Relaxed crystal structures

AgCd2InSe4 (I-42m), relaxed in HSE06+D3:
{"group": "I-42m", "cell": {"a": 6.072, "c": 11.852}, "sites": [["Ag", "2a", 0, 0, 0], ["Cd", "4d", 0, 0.5, 0.25], ["In", "2b", 0, 0, 0.5], ["Se", "8i", 0.2463, 0.2463, 0.3767]]}

In3GaN4 (I-42m), relaxed in HSE06+D3:
{"group": "I-42m", "cell": {"a": 4.826, "c": 9.614}, "sites": [["In", "2a", 0, 0, 0], ["Ga", "2b", 0, 0, 0.5], ["In", "4d", 0, 0.5, 0.25], ["N", "8i", 0.2327, 0.2327, 0.3824]]}

CdIn2SnN4 (I-42m), relaxed in HSE06+D3:
{"group": "I-42m", "cell": {"a": 4.98, "c": 9.73}, "sites": [["Cd", "2a", 0, 0, 0], ["Sn", "2b", 0, 0, 0.5], ["In", "4d", 0, 0.5, 0.25], ["N", "8i", 0.2332, 0.2332, 0.3743]]}

YIn3N4 (I-42m), relaxed in HSE06+D3:
{"group": "I-42m", "cell": {"a": 5.015, "c": 9.982}, "sites": [["In", "2a", 0, 0, 0], ["Y", "2b", 0, 0, 0.5], ["In", "4d", 0, 0.5, 0.25], ["N", "8i", 0.257, 0.257, 0.3722]]}

In3GaAs4 (I-42m), relaxed in HSE06+D3:
{"group": "I-42m", "cell": {"a": 5.919, "c": 11.825}, "sites": [["In", "2a", 0, 0, 0], ["Ga", "2b", 0, 0, 0.5], ["In", "4d", 0, 0.5, 0.25], ["As", "8i", 0.2376, 0.2376, 0.38]]}

In3GaN4 (P63mc), relaxed in HSE06+D3:
{"group": "P6_3mc", "cell": {"a": 6.838, "c": 5.528}, "sites": [["In", "6c", 0.1694, 0.8306, 0], ["Ga", "2b", "1/3", "2/3", 0.4987], ["N", "2b", "1/3", "2/3", 0.1496], ["N", "6c", 0.1766, 0.8234, 0.6116]]}

In3GaN4 (Pmn21), relaxed in HSE06+D3:
{"group": "Pmn2_1", "cell": {"a": 6.835, "b": 5.923, "c": 5.524}, "sites": [["Ga", "2a", 0, 0.8303, 0], ["In", "2a", 0, 0.1583, 0.4977], ["In", "4b", 0.2488, 0.3305, -0.0015], ["N", "2a", 0, 0.8268, 0.3504], ["N", "2a", 0, 0.1406, 0.886], ["N", "4b", 0.2653, 0.3241, 0.387]]}
